Relaxed structures from a DFT study of interstitial Cl in a stack of amorphous SiO2 between Ru(0001) electrodes with 1.1 more O per nm²

They can include metastable forms and reference structures, such as a clean host or a free molecule. Learned potentials proposed many of the starting structures, and made any amorphous part.

A periodic cell (ClO74Ru75Si36), relaxed in r2SCAN:
186
Lattice="9.7515 0 0 0.3751 9.7442 0 0.5397 -0.2174 29.5115" pbc="T T T"
Ru 9.454 0.481 0.04
Ru 7.571 2.49 0.028
Ru 3.095 3.8 0.013
Ru 5.714 4.432 0.029
Ru 1.25 5.739 0.03
Ru 3.785 6.32 0.002
Ru 6.465 6.989 0.042
Ru 9.09 7.674 0.049
Ru 4.587 8.909 0.034
Ru 7.216 9.594 0.048
Ru 1.95 8.355 0.076
Ru 3.82 0.743 2.047
Ru 6.445 1.399 2.045
Ru 1.949 2.7 2.035
Ru 4.573 3.336 2.049
Ru 1.197 0.104 2.087
Ru 9.083 2.037 2.068
Ru 7.197 3.99 2.069
Ru 9.829 4.632 2.073
Ru 2.706 5.282 2.095
Ru 5.331 5.936 2.062
Ru 7.945 6.588 2.073
Ru 0.794 7.215 2.112
Ru 3.469 7.874 2.1
Ru 6.087 8.532 2.088
Ru 8.716 9.18 2.088
Ru 9.461 0.537 4.218
Ru 2.346 1.188 4.205
Ru 4.971 1.823 4.209
Ru 7.584 2.472 4.225
Ru 0.464 3.124 4.23
Ru 3.085 3.765 4.22
Ru 5.716 4.42 4.223
Ru 8.342 5.071 4.213
Ru 1.206 5.709 4.223
Ru 3.848 6.371 4.222
Ru 6.461 7.015 4.231
Ru 9.089 7.672 4.239
Ru 1.957 8.322 4.22
Ru 4.591 8.978 4.216
Ru 7.207 9.627 4.216
Ru 9.09 2.042 6.337
Ru 1.215 0.084 6.359
Ru 3.834 0.748 6.371
Ru 6.449 1.391 6.389
Ru 1.963 2.696 6.365
Ru 4.585 3.336 6.378
Ru 7.206 3.99 6.375
Ru 9.838 4.639 6.383
Ru 2.714 5.292 6.375
Ru 5.329 5.931 6.371
Ru 7.969 6.571 6.353
Ru 0.855 7.232 6.354
Ru 3.457 7.891 6.364
Ru 6.076 8.537 6.368
Ru 8.725 9.19 6.356
Ru 9.473 0.541 8.416
Ru 2.394 1.176 8.411
Ru 4.939 1.843 8.422
Ru 7.588 2.469 8.431
Ru 0.473 3.123 8.436
Ru 3.093 3.78 8.421
Ru 5.676 4.389 8.42
Ru 8.319 5.074 8.434
Ru 1.263 5.729 8.421
Ru 3.827 6.386 8.42
Ru 6.486 7.063 8.415
Ru 9.07 7.705 8.39
Ru 1.976 8.32 8.418
Ru 4.539 8.964 8.421
Ru 7.196 9.603 8.403
O 7.8 7.843 10.067
Cl 9.101 2.01 10.36
O 8.087 5.214 10.404
Si 8.078 6.635 11.154
O 9.535 6.879 11.861
O 6.854 6.706 12.214
O 5.499 8.95 12.624
O 2.674 0.58 12.87
O 4.29 6.553 12.992
O 1.818 5.649 13.146
Si 5.689 7.378 13.082
Si 0.698 6.845 13.184
O 1.511 8.226 13.393
Si 4.19 0.239 13.454
O 4.942 1.611 13.886
Si 3.292 5.607 13.86
O 4.028 4.16 13.998
Si 2.377 9.378 14.069
O 9.405 6.785 14.423
O 6.172 7.331 14.611
O 0.401 2.742 14.73
O 7.951 4.464 14.748
O 3.891 9.048 14.658
Si 4.365 2.814 14.842
O 1.182 0.38 15.246
O 2.973 2.286 15.439
O 2.964 6.166 15.353
Si 8.676 5.814 15.454
Si 9.023 3.532 15.562
Si 1.447 1.922 15.682
O 5.385 3.034 16.086
O 9.754 4.869 16.233
Si 6.265 7.256 16.204
O 7.707 6.575 16.479
O 8.483 2.542 16.752
Si 3.445 6.551 16.832
O 6.266 8.744 16.809
O 5.072 6.372 16.864
O 1.181 2.329 17.239
O 3.116 8.099 17.199
Si 5.615 2.747 17.673
O 6.29 1.298 17.966
Si 9.528 2.603 18.036
O 2.675 5.695 17.988
Si 6.191 9.529 18.214
O 4.17 2.838 18.401
O 6.568 3.844 18.353
O 4.297 -0.115 18.746
O 9.183 4.034 18.738
Si 3.394 8.668 18.693
O 2.126 9.534 19.115
O 9.57 1.528 19.248
Si 7.707 4.461 19.299
O 7.386 6.041 19.314
O 7.035 8.714 19.316
Si 2.807 5.999 19.599
O 3.692 7.376 19.657
Si 3.628 3.077 19.899
Si 1.183 1.014 19.99
O 2.244 2.248 20.107
Si 7.537 7.425 20.129
O 3.425 4.653 20.212
O 9.104 7.64 20.383
O 1.531 6.345 20.513
O 7.691 3.862 20.807
O 4.789 2.667 20.966
O 0.83 0.385 21.418
Si 10.047 6.838 21.414
O 6.78 7.235 21.555
O 9.363 5.511 22.044
Si 8.477 4.163 22.18
O 3.596 1.035 22.476
Si 4.659 2.256 22.513
O 10.271 7.886 22.63
O 9.399 2.914 22.677
Si 1.279 9.313 22.802
Si 6.695 7.876 23.035
O 7.752 9.137 23.086
O 5.991 1.634 23.174
O 5.22 8.496 23.231
O 7.342 4.359 23.304
O 2.698 8.731 23.294
O 4.146 3.498 23.428
Si 4.045 9.541 23.514
O 0.538 0.708 23.913
Si 6.944 0.648 24.03
Si 9.51 2.12 24.101
O 6.94 6.764 24.192
O 8.061 1.63 24.622
Si 7.059 5.205 24.642
Si 4.196 4.126 24.921
O 3.784 0.526 24.956
O 3.249 5.411 25.084
O 10.107 3.133 25.222
O 6.276 -0.153 25.256
O 5.698 4.602 25.286
O 8.232 4.98 25.721
O 3.628 2.991 25.968
Si 9.634 4.341 26.239
O 0.933 5.582 26.21
Si 3.813 1.433 26.28
O 2.712 7.677 26.307
Si 2.476 6.052 26.365
Si 5.962 -0.192 26.826
O 5.265 1.306 27.077
O 2.722 0.613 27.202
O 5.049 8.565 27.223
Si 3.338 8.664 27.469
O 7.687 9.215 27.571
O 9.483 3.736 27.743
O 3.05 5.466 27.782
Ru 2.824 0.965 29.503
Ru 5.464 1.635 29.486
Ru 0.94 2.933 29.504
Ru 8.874 4.831 29.5

A periodic cell (ClO74Ru75Si36), relaxed in r2SCAN:
186
Lattice="9.7515 0 0 0.3751 9.7442 0 0.5397 -0.2174 29.5115" pbc="T T T"
Ru 9.45 0.482 0.038
Ru 7.562 2.493 0.022
Ru 3.085 3.803 0.01
Ru 5.709 4.431 0.025
Ru 1.247 5.736 0.025
Ru 3.781 6.323 0.002
Ru 6.46 6.99 0.035
Ru 9.088 7.679 0.043
Ru 4.583 8.91 0.032
Ru 7.21 9.593 0.044
Ru 1.947 8.356 0.07
Ru 3.817 0.742 2.046
Ru 6.442 1.398 2.036
Ru 1.944 2.695 2.034
Ru 4.57 3.335 2.044
Ru 1.193 0.105 2.083
Ru 9.079 2.037 2.071
Ru 7.193 3.993 2.064
Ru 9.823 4.633 2.071
Ru 2.699 5.282 2.093
Ru 5.329 5.939 2.056
Ru 7.939 6.589 2.07
Ru 0.788 7.215 2.108
Ru 3.465 7.876 2.096
Ru 6.085 8.531 2.084
Ru 8.71 9.183 2.082
Ru 9.454 0.54 4.212
Ru 2.341 1.189 4.211
Ru 4.959 1.825 4.195
Ru 7.579 2.473 4.215
Ru 0.456 3.126 4.229
Ru 3.086 3.768 4.22
Ru 5.706 4.421 4.212
Ru 8.34 5.072 4.216
Ru 1.206 5.717 4.223
Ru 3.842 6.37 4.219
Ru 6.456 7.015 4.228
Ru 9.086 7.669 4.231
Ru 1.952 8.316 4.213
Ru 4.586 8.981 4.21
Ru 7.204 9.629 4.219
Ru 1.209 0.091 6.354
Ru 3.833 0.746 6.358
Ru 6.45 1.393 6.389
Ru 9.075 2.033 6.358
Ru 1.956 2.685 6.353
Ru 4.594 3.333 6.372
Ru 7.203 3.992 6.36
Ru 9.819 4.639 6.367
Ru 2.714 5.297 6.367
Ru 5.322 5.932 6.362
Ru 7.965 6.569 6.352
Ru 0.845 7.245 6.362
Ru 3.456 7.89 6.357
Ru 6.077 8.54 6.352
Ru 8.719 9.194 6.355
Ru 9.472 0.539 8.4
Ru 2.341 1.14 8.411
Ru 4.963 1.833 8.414
Ru 7.563 2.453 8.411
Ru 0.477 3.116 8.417
Ru 3.08 3.778 8.427
Ru 5.694 4.399 8.411
Ru 8.295 5.049 8.439
Ru 1.253 5.721 8.419
Ru 3.851 6.409 8.408
Ru 6.488 7.067 8.41
Ru 9.06 7.718 8.395
Ru 1.978 8.345 8.413
Ru 4.547 8.973 8.412
Ru 7.22 9.637 8.422
O 7.786 7.807 10.07
Cl 1.606 4.179 10.342
O 8.082 5.18 10.414
Si 8.065 6.603 11.162
O 9.514 6.859 11.883
O 6.836 6.681 12.218
O 5.498 8.934 12.641
O 2.678 0.579 12.874
O 4.275 6.543 13.002
Si 5.679 7.36 13.091
O 1.801 5.653 13.183
Si 0.684 6.851 13.201
O 1.5 8.233 13.385
Si 4.19 0.23 13.465
O 4.944 1.601 13.894
Si 3.282 5.602 13.881
O 4.011 4.15 14.011
Si 2.37 9.379 14.068
O 9.401 6.809 14.449
O 6.161 7.303 14.622
O 0.424 2.762 14.741
O 3.88 9.04 14.664
O 7.967 4.475 14.757
Si 4.367 2.805 14.85
O 1.173 0.384 15.242
O 2.97 6.163 15.374
O 2.987 2.264 15.459
Si 8.68 5.826 15.474
Si 9.04 3.545 15.571
Si 1.455 1.92 15.69
O 5.393 3.037 16.087
O 9.762 4.882 16.249
Si 6.26 7.25 16.216
O 7.705 6.579 16.497
O 8.496 2.547 16.752
O 6.253 8.746 16.804
O 5.073 6.367 16.89
Si 3.447 6.549 16.853
O 1.189 2.324 17.247
O 3.123 8.098 17.216
Si 5.62 2.746 17.675
O 6.293 1.295 17.962
Si 9.536 2.6 18.041
O 2.672 5.696 18.008
Si 6.195 9.526 18.212
O 4.175 2.84 18.402
O 6.577 3.839 18.356
O 9.192 4.029 18.746
Si 3.403 8.666 18.709
O 4.308 -0.119 18.763
O 2.135 9.531 19.129
O 9.574 1.522 19.251
Si 7.715 4.456 19.302
O 7.398 6.035 19.316
O 7.052 8.708 19.301
Si 2.813 5.998 19.617
O 3.699 7.373 19.673
Si 3.633 3.075 19.901
Si 1.187 1.013 19.997
O 2.247 2.248 20.109
Si 7.548 7.422 20.124
O 3.433 4.649 20.222
O 9.114 7.636 20.385
O 1.541 6.342 20.538
O 7.695 3.856 20.81
O 4.796 2.66 20.964
O 0.826 0.387 21.425
Si 10.05 6.836 21.425
O 6.784 7.238 21.547
O 9.359 5.51 22.051
Si 8.479 4.159 22.184
O 3.596 1.034 22.474
Si 4.661 2.253 22.512
O 10.267 7.887 22.639
O 9.402 2.912 22.681
Si 1.279 9.313 22.807
Si 6.697 7.875 23.027
O 7.754 9.135 23.082
O 5.992 1.63 23.175
O 5.222 8.496 23.222
O 7.34 4.351 23.305
O 2.701 8.728 23.288
O 4.149 3.496 23.424
Si 4.047 9.539 23.509
O 0.545 0.708 23.921
Si 6.945 0.644 24.028
Si 9.512 2.118 24.104
O 6.938 6.761 24.182
O 8.062 1.625 24.622
Si 7.057 5.204 24.638
Si 4.196 4.125 24.916
O 3.785 0.52 24.952
O 3.245 5.407 25.078
O 10.105 3.133 25.226
O 6.277 -0.16 25.252
O 5.696 4.605 25.284
O 8.23 4.984 25.717
O 3.629 2.987 25.962
Si 9.63 4.344 26.238
O 0.932 5.583 26.208
Si 3.813 1.43 26.275
O 2.711 7.676 26.301
Si 2.476 6.05 26.361
Si 5.961 -0.197 26.822
O 5.264 1.301 27.073
O 2.722 0.611 27.198
O 5.047 8.562 27.219
Si 3.336 8.662 27.464
O 7.685 9.207 27.568
O 9.474 3.741 27.742
O 3.052 5.467 27.776
Ru 2.819 0.961 29.502
Ru 5.467 1.639 29.478
Ru 0.94 2.939 29.503
Ru 8.874 4.83 29.5

A periodic cell (ClO74Ru75Si36), relaxed in r2SCAN:
186
Lattice="9.7515 0 0 0.3751 9.7442 0 0.5397 -0.2174 29.5115" pbc="T T T"
Ru 9.435 0.474 0.041
Ru 7.541 2.49 0.024
Ru 3.066 3.796 0.017
Ru 5.691 4.425 0.03
Ru 1.231 5.733 0.029
Ru 3.765 6.317 0
Ru 6.446 6.986 0.043
Ru 9.07 7.672 0.049
Ru 4.569 8.904 0.035
Ru 1.932 8.35 0.073
Ru 7.194 9.587 0.055
Ru 6.425 1.393 2.044
Ru 1.925 2.692 2.034
Ru 1.174 0.103 2.083
Ru 3.797 0.738 2.051
Ru 9.061 2.032 2.075
Ru 4.551 3.33 2.052
Ru 7.178 3.985 2.064
Ru 9.806 4.628 2.072
Ru 2.682 5.277 2.096
Ru 5.311 5.933 2.064
Ru 7.921 6.583 2.075
Ru 0.772 7.211 2.111
Ru 3.448 7.868 2.098
Ru 6.069 8.525 2.09
Ru 8.692 9.177 2.089
Ru 9.433 0.533 4.215
Ru 2.326 1.183 4.208
Ru 4.942 1.814 4.213
Ru 7.561 2.468 4.227
Ru 0.438 3.118 4.223
Ru 3.064 3.764 4.224
Ru 5.692 4.419 4.227
Ru 8.318 5.065 4.221
Ru 1.188 5.706 4.219
Ru 3.826 6.36 4.218
Ru 6.437 7.007 4.233
Ru 9.068 7.664 4.235
Ru 1.939 8.316 4.215
Ru 4.569 8.976 4.213
Ru 7.187 9.624 4.23
Ru 0.834 7.234 6.345
Ru 1.186 0.091 6.36
Ru 3.803 0.726 6.363
Ru 6.434 1.379 6.389
Ru 9.069 2.031 6.37
Ru 1.934 2.684 6.366
Ru 4.554 3.329 6.367
Ru 7.193 3.987 6.369
Ru 9.805 4.632 6.37
Ru 2.689 5.284 6.38
Ru 5.299 5.937 6.383
Ru 7.943 6.559 6.353
Ru 3.44 7.883 6.369
Ru 6.052 8.533 6.364
Ru 8.698 9.192 6.353
Ru 9.474 0.541 8.409
Ru 2.297 1.175 8.419
Ru 4.932 1.826 8.431
Ru 7.552 2.455 8.428
Ru 0.474 3.113 8.42
Ru 3.013 3.778 8.413
Ru 5.653 4.395 8.422
Ru 8.319 5.062 8.448
Ru 1.236 5.714 8.416
Ru 3.795 6.383 8.423
Ru 6.473 7.065 8.416
Ru 9.053 7.706 8.38
Ru 1.948 8.328 8.419
Ru 4.518 8.947 8.421
Ru 7.211 9.591 8.418
O 7.794 7.851 10.066
Cl 6.035 2.851 10.363
O 8.205 5.235 10.418
Si 8.12 6.658 11.159
O 9.563 6.951 11.875
O 6.882 6.698 12.207
O 5.541 8.954 12.631
O 2.716 0.584 12.883
O 4.315 6.565 12.986
O 1.841 5.664 13.138
Si 5.722 7.377 13.078
Si 0.728 6.868 13.194
O 1.555 8.235 13.426
Si 4.234 0.246 13.461
O 4.981 1.622 13.887
Si 3.317 5.616 13.851
O 4.058 4.169 13.984
Si 2.423 9.389 14.09
O 9.431 6.791 14.428
O 6.204 7.317 14.608
O 0.433 2.746 14.732
O 7.981 4.466 14.746
O 3.941 9.06 14.674
Si 4.398 2.828 14.836
O 1.228 0.392 15.267
O 2.992 6.166 15.349
O 3.007 2.306 15.439
Si 8.703 5.816 15.456
Si 9.053 3.536 15.561
Si 1.484 1.938 15.689
O 5.414 3.052 16.083
O 9.783 4.872 16.233
Si 6.29 7.253 16.203
O 7.732 6.571 16.484
O 8.514 2.546 16.752
Si 3.467 6.551 16.83
O 6.293 8.744 16.801
O 5.094 6.375 16.866
O 1.214 2.351 17.244
O 3.132 8.097 17.196
Si 5.637 2.751 17.669
O 6.309 1.299 17.953
Si 9.557 2.616 18.037
O 2.696 5.693 17.986
Si 6.212 9.53 18.204
O 4.194 2.84 18.399
O 6.593 3.843 18.352
O 4.318 -0.116 18.735
O 9.205 4.044 18.74
Si 3.412 8.669 18.689
O 2.147 9.537 19.115
O 9.595 1.536 19.244
Si 7.727 4.464 19.299
O 7.396 6.041 19.317
O 7.054 8.717 19.309
Si 2.825 6 19.597
O 3.709 7.378 19.655
Si 3.65 3.079 19.897
Si 1.204 1.018 19.988
O 2.267 2.25 20.106
Si 7.552 7.428 20.126
O 3.446 4.655 20.21
O 9.12 7.636 20.376
O 1.548 6.342 20.513
O 7.71 3.86 20.805
O 4.808 2.669 20.968
O 0.844 0.391 21.417
Si 10.062 6.836 21.411
O 6.795 7.244 21.553
O 9.377 5.511 22.045
Si 8.489 4.164 22.182
O 3.608 1.034 22.471
Si 4.668 2.256 22.514
O 10.281 7.888 22.624
O 9.406 2.916 22.686
Si 1.288 9.315 22.799
Si 6.704 7.878 23.035
O 7.76 9.138 23.096
O 5.999 1.637 23.181
O 5.228 8.497 23.23
O 7.345 4.362 23.297
O 2.707 8.732 23.291
O 4.147 3.496 23.426
Si 4.053 9.542 23.511
O 0.543 0.706 23.913
Si 6.948 0.649 24.038
Si 9.515 2.118 24.107
O 6.942 6.764 24.191
O 8.067 1.63 24.631
Si 7.059 5.204 24.638
Si 4.195 4.124 24.919
O 3.787 0.528 24.953
O 3.246 5.407 25.085
O 10.112 3.127 25.233
O 6.275 -0.149 25.263
O 5.698 4.601 25.282
O 8.232 4.976 25.716
O 3.625 2.989 25.966
Si 9.628 4.335 26.244
O 0.932 5.573 26.22
Si 3.806 1.432 26.279
O 2.706 7.672 26.308
Si 2.474 6.046 26.367
Si 5.955 -0.19 26.832
O 5.254 1.306 27.086
O 2.713 0.608 27.195
O 5.043 8.564 27.223
Si 3.33 8.662 27.468
O 7.681 9.225 27.578
O 9.46 3.731 27.747
O 3.048 5.462 27.785
Ru 2.8 0.96 29.503
Ru 5.45 1.63 29.485
Ru 0.923 2.926 29.504
Ru 8.853 4.825 29.504

A periodic cell (ClO74Ru75Si36), relaxed in r2SCAN:
186
Lattice="9.7515 0 0 0.3751 9.7442 0 0.5397 -0.2174 29.5115" pbc="T T T"
Ru 9.442 0.489 0.04
Ru 7.547 2.5 0.03
Ru 3.074 3.811 0.01
Ru 5.697 4.436 0.027
Ru 1.232 5.746 0.027
Ru 3.768 6.331 0.001
Ru 6.449 6.997 0.041
Ru 9.075 7.683 0.046
Ru 4.576 8.919 0.034
Ru 1.936 8.362 0.076
Ru 7.198 9.6 0.052
Ru 3.802 0.752 2.05
Ru 6.426 1.406 2.043
Ru 1.931 2.704 2.034
Ru 4.558 3.343 2.046
Ru 1.182 0.115 2.084
Ru 9.067 2.044 2.075
Ru 7.181 4.001 2.064
Ru 9.81 4.639 2.073
Ru 2.689 5.291 2.092
Ru 5.315 5.945 2.061
Ru 7.927 6.596 2.071
Ru 0.777 7.223 2.11
Ru 3.452 7.881 2.098
Ru 6.073 8.54 2.088
Ru 8.697 9.19 2.088
Ru 9.441 0.542 4.224
Ru 2.329 1.194 4.217
Ru 4.945 1.833 4.2
Ru 7.566 2.481 4.223
Ru 0.445 3.134 4.231
Ru 3.07 3.775 4.217
Ru 5.694 4.429 4.217
Ru 8.326 5.077 4.214
Ru 1.19 5.718 4.216
Ru 3.829 6.379 4.217
Ru 6.444 7.024 4.231
Ru 9.072 7.68 4.233
Ru 1.94 8.329 4.217
Ru 4.571 8.988 4.213
Ru 7.194 9.635 4.221
Ru 1.199 0.092 6.352
Ru 3.826 0.746 6.365
Ru 6.437 1.402 6.389
Ru 9.061 2.054 6.359
Ru 1.948 2.705 6.357
Ru 4.568 3.345 6.373
Ru 7.194 3.998 6.364
Ru 9.813 4.657 6.373
Ru 2.692 5.297 6.374
Ru 5.313 5.946 6.36
Ru 7.95 6.573 6.359
Ru 0.838 7.246 6.355
Ru 3.44 7.904 6.36
Ru 6.056 8.548 6.37
Ru 8.693 9.194 6.354
Ru 9.456 0.56 8.413
Ru 2.32 1.19 8.432
Ru 4.951 1.85 8.415
Ru 7.515 2.472 8.416
Ru 0.468 3.127 8.418
Ru 3.089 3.818 8.412
Ru 5.669 4.4 8.415
Ru 8.303 5.059 8.443
Ru 1.247 5.744 8.415
Ru 3.805 6.392 8.415
Ru 6.472 7.07 8.421
Ru 9.044 7.703 8.39
Ru 1.97 8.303 8.415
Ru 4.542 8.971 8.418
Ru 7.193 9.645 8.418
O 7.798 7.797 10.078
Cl 0.805 1.628 10.351
O 8.116 5.168 10.419
Si 8.096 6.595 11.163
O 9.555 6.851 11.866
O 6.877 6.666 12.231
O 5.531 8.925 12.639
O 2.709 0.561 12.879
O 4.31 6.535 12.999
Si 5.714 7.351 13.091
O 1.838 5.635 13.158
Si 0.719 6.832 13.188
O 1.534 8.215 13.387
Si 4.222 0.216 13.467
O 4.971 1.589 13.9
Si 3.314 5.59 13.868
O 4.046 4.139 13.998
Si 2.403 9.36 14.073
O 9.429 6.783 14.432
O 6.192 7.303 14.623
O 0.426 2.73 14.732
O 7.979 4.458 14.748
O 3.914 9.024 14.668
Si 4.388 2.797 14.847
O 1.204 0.366 15.246
O 2.998 2.267 15.446
O 2.994 6.147 15.363
Si 8.702 5.807 15.459
Si 9.05 3.525 15.562
Si 1.47 1.907 15.684
O 5.406 3.029 16.09
O 9.783 4.86 16.232
Si 6.289 7.242 16.216
O 7.732 6.561 16.489
O 8.505 2.537 16.752
Si 3.467 6.542 16.842
O 6.293 8.736 16.81
O 5.094 6.366 16.884
O 1.201 2.316 17.24
O 3.132 8.09 17.203
Si 5.635 2.742 17.677
O 6.31 1.293 17.967
Si 9.549 2.599 18.037
O 2.692 5.688 17.998
Si 6.211 9.523 18.213
O 4.191 2.836 18.405
O 6.59 3.84 18.355
O 4.316 -0.121 18.741
O 9.204 4.03 18.738
Si 3.412 8.663 18.695
O 2.146 9.531 19.119
O 9.588 1.525 19.25
Si 7.728 4.457 19.3
O 7.406 6.037 19.318
O 7.053 8.71 19.318
Si 2.825 5.996 19.608
O 3.709 7.373 19.663
Si 3.647 3.075 19.903
Si 1.201 1.012 19.992
O 2.262 2.246 20.108
Si 7.555 7.422 20.132
O 3.443 4.65 20.22
O 9.122 7.636 20.384
O 1.55 6.342 20.525
O 7.712 3.857 20.807
O 4.808 2.664 20.97
O 0.844 0.385 21.421
Si 10.063 6.836 21.42
O 6.797 7.236 21.558
O 9.376 5.51 22.051
Si 8.49 4.162 22.184
O 3.608 1.034 22.476
Si 4.67 2.256 22.517
O 10.28 7.886 22.635
O 9.408 2.914 22.686
Si 1.29 9.313 22.806
Si 6.706 7.877 23.037
O 7.761 9.138 23.093
O 6 1.637 23.184
O 5.23 8.497 23.23
O 7.347 4.36 23.3
O 2.709 8.73 23.295
O 4.151 3.499 23.427
Si 4.055 9.541 23.514
O 0.549 0.708 23.917
Si 6.951 0.648 24.038
Si 9.519 2.118 24.108
O 6.946 6.764 24.193
O 8.071 1.627 24.631
Si 7.063 5.204 24.64
Si 4.2 4.128 24.919
O 3.789 0.527 24.956
O 3.255 5.414 25.085
O 10.116 3.13 25.231
O 6.279 -0.152 25.261
O 5.703 4.602 25.284
O 8.235 4.976 25.719
O 3.627 2.994 25.965
Si 9.638 4.343 26.24
O 0.936 5.586 26.203
Si 3.811 1.436 26.279
O 2.712 7.68 26.307
Si 2.478 6.054 26.363
Si 5.96 -0.187 26.831
O 5.261 1.311 27.079
O 2.718 0.617 27.198
O 5.046 8.571 27.227
Si 3.332 8.67 27.469
O 7.686 9.224 27.576
O 9.482 3.746 27.746
O 3.046 5.468 27.782
Ru 2.802 0.972 29.501
Ru 5.456 1.643 29.482
Ru 0.926 2.938 29.501
Ru 8.861 4.839 29.498

A periodic cell (ClO74Ru75Si36), relaxed in r2SCAN:
186
Lattice="9.7515 0 0 0.3751 9.7442 0 0.5397 -0.2174 29.5115" pbc="T T T"
Ru 9.441 0.484 0.042
Ru 7.554 2.496 0.024
Ru 3.078 3.805 0.011
Ru 5.699 4.435 0.03
Ru 1.239 5.742 0.032
Ru 3.776 6.325 0
Ru 6.45 6.993 0.044
Ru 4.578 8.91 0.038
Ru 9.08 7.677 0.05
Ru 1.938 8.356 0.075
Ru 7.202 9.596 0.054
Ru 6.434 1.399 2.044
Ru 1.935 2.701 2.035
Ru 4.559 3.336 2.044
Ru 1.182 0.11 2.087
Ru 3.81 0.745 2.052
Ru 9.069 2.038 2.073
Ru 7.188 3.996 2.068
Ru 9.814 4.637 2.075
Ru 2.692 5.283 2.098
Ru 5.321 5.941 2.066
Ru 7.93 6.591 2.075
Ru 0.781 7.218 2.114
Ru 3.455 7.876 2.099
Ru 6.078 8.532 2.093
Ru 8.702 9.186 2.09
Ru 9.445 0.541 4.218
Ru 2.333 1.189 4.204
Ru 4.951 1.826 4.209
Ru 7.569 2.474 4.217
Ru 0.452 3.128 4.228
Ru 3.072 3.77 4.223
Ru 5.698 4.424 4.223
Ru 8.325 5.073 4.222
Ru 1.201 5.712 4.226
Ru 3.833 6.371 4.217
Ru 6.444 7.014 4.238
Ru 9.075 7.672 4.237
Ru 1.944 8.323 4.216
Ru 4.577 8.986 4.218
Ru 7.194 9.635 4.232
Ru 4.572 3.337 6.345
Ru 1.201 0.094 6.359
Ru 3.824 0.74 6.368
Ru 6.443 1.389 6.402
Ru 9.073 2.045 6.37
Ru 1.94 2.695 6.371
Ru 7.198 3.997 6.372
Ru 9.815 4.642 6.368
Ru 2.691 5.29 6.388
Ru 5.317 5.939 6.376
Ru 7.954 6.573 6.355
Ru 0.839 7.237 6.353
Ru 3.448 7.894 6.367
Ru 6.063 8.536 6.362
Ru 8.707 9.196 6.357
Ru 9.46 0.56 8.412
Ru 2.286 1.148 8.409
Ru 4.935 1.831 8.438
Ru 7.619 2.452 8.407
Ru 0.462 3.12 8.417
Ru 3.062 3.776 8.444
Ru 5.67 4.407 8.424
Ru 1.231 5.722 8.42
Ru 3.801 6.43 8.41
Ru 6.483 7.07 8.42
Ru 9.06 7.713 8.392
Ru 1.96 8.327 8.42
Ru 4.537 8.963 8.421
Ru 7.215 9.626 8.424
Ru 8.315 5.051 8.453
O 7.794 7.817 10.069
Cl 4.552 3.32 10.384
O 8.147 5.19 10.428
Si 8.099 6.619 11.162
O 9.55 6.897 11.869
O 6.869 6.686 12.217
O 5.526 8.943 12.628
O 2.701 0.575 12.869
O 4.304 6.551 12.99
O 1.833 5.647 13.147
Si 5.708 7.368 13.082
Si 0.716 6.848 13.188
O 1.536 8.223 13.399
Si 4.216 0.235 13.455
O 4.966 1.609 13.887
Si 3.308 5.605 13.86
O 4.047 4.158 13.996
Si 2.402 9.378 14.071
O 9.424 6.786 14.428
O 6.188 7.317 14.613
O 0.42 2.743 14.73
O 7.97 4.464 14.748
O 3.916 9.047 14.662
Si 4.386 2.812 14.841
O 1.203 0.381 15.245
O 2.994 2.286 15.439
O 2.985 6.162 15.355
Si 8.695 5.813 15.458
Si 9.042 3.532 15.561
Si 1.467 1.923 15.682
O 5.404 3.036 16.086
O 9.773 4.867 16.234
Si 6.282 7.251 16.207
O 7.725 6.572 16.484
O 8.502 2.541 16.751
Si 3.462 6.548 16.835
O 6.284 8.743 16.806
O 5.089 6.371 16.872
O 1.199 2.328 17.239
O 3.13 8.096 17.202
Si 5.632 2.746 17.674
O 6.307 1.296 17.963
Si 9.546 2.604 18.036
O 2.69 5.693 17.993
Si 6.207 9.527 18.211
O 4.187 2.837 18.403
O 6.587 3.842 18.353
O 4.314 -0.117 18.744
O 9.2 4.034 18.739
Si 3.409 8.666 18.695
O 2.143 9.533 19.12
O 9.586 1.528 19.248
Si 7.724 4.459 19.3
O 7.399 6.038 19.317
O 7.051 8.713 19.313
Si 2.822 5.998 19.604
O 3.707 7.375 19.661
Si 3.644 3.076 19.901
Si 1.198 1.015 19.992
O 2.26 2.248 20.109
Si 7.551 7.424 20.129
O 3.442 4.652 20.215
O 9.119 7.636 20.381
O 1.547 6.342 20.52
O 7.708 3.858 20.807
O 4.805 2.666 20.969
O 0.84 0.389 21.422
Si 10.06 6.836 21.417
O 6.794 7.239 21.556
O 9.374 5.51 22.049
Si 8.488 4.163 22.183
O 3.607 1.033 22.475
Si 4.668 2.255 22.515
O 10.279 7.887 22.631
O 9.408 2.915 22.687
Si 1.287 9.314 22.804
Si 6.705 7.876 23.036
O 7.761 9.137 23.094
O 6 1.636 23.181
O 5.229 8.496 23.232
O 7.346 4.36 23.3
O 2.707 8.731 23.295
O 4.149 3.496 23.428
Si 4.054 9.541 23.514
O 0.545 0.706 23.918
Si 6.95 0.648 24.037
Si 9.517 2.118 24.109
O 6.944 6.763 24.192
O 8.068 1.629 24.631
Si 7.061 5.204 24.64
Si 4.198 4.124 24.921
O 3.789 0.526 24.956
O 3.25 5.408 25.087
O 10.114 3.128 25.233
O 6.279 -0.151 25.262
O 5.701 4.6 25.285
O 8.234 4.977 25.718
O 3.628 2.99 25.968
Si 9.632 4.337 26.245
O 0.934 5.576 26.22
Si 3.809 1.432 26.281
O 2.713 7.671 26.312
Si 2.477 6.045 26.37
Si 5.96 -0.188 26.831
O 5.26 1.309 27.084
O 2.718 0.61 27.199
O 5.048 8.567 27.225
Si 3.336 8.663 27.471
O 7.685 9.228 27.579
O 9.466 3.735 27.748
O 3.051 5.456 27.786
Ru 2.808 0.966 29.502
Ru 5.453 1.639 29.483
Ru 0.929 2.934 29.507
Ru 8.866 4.833 29.505
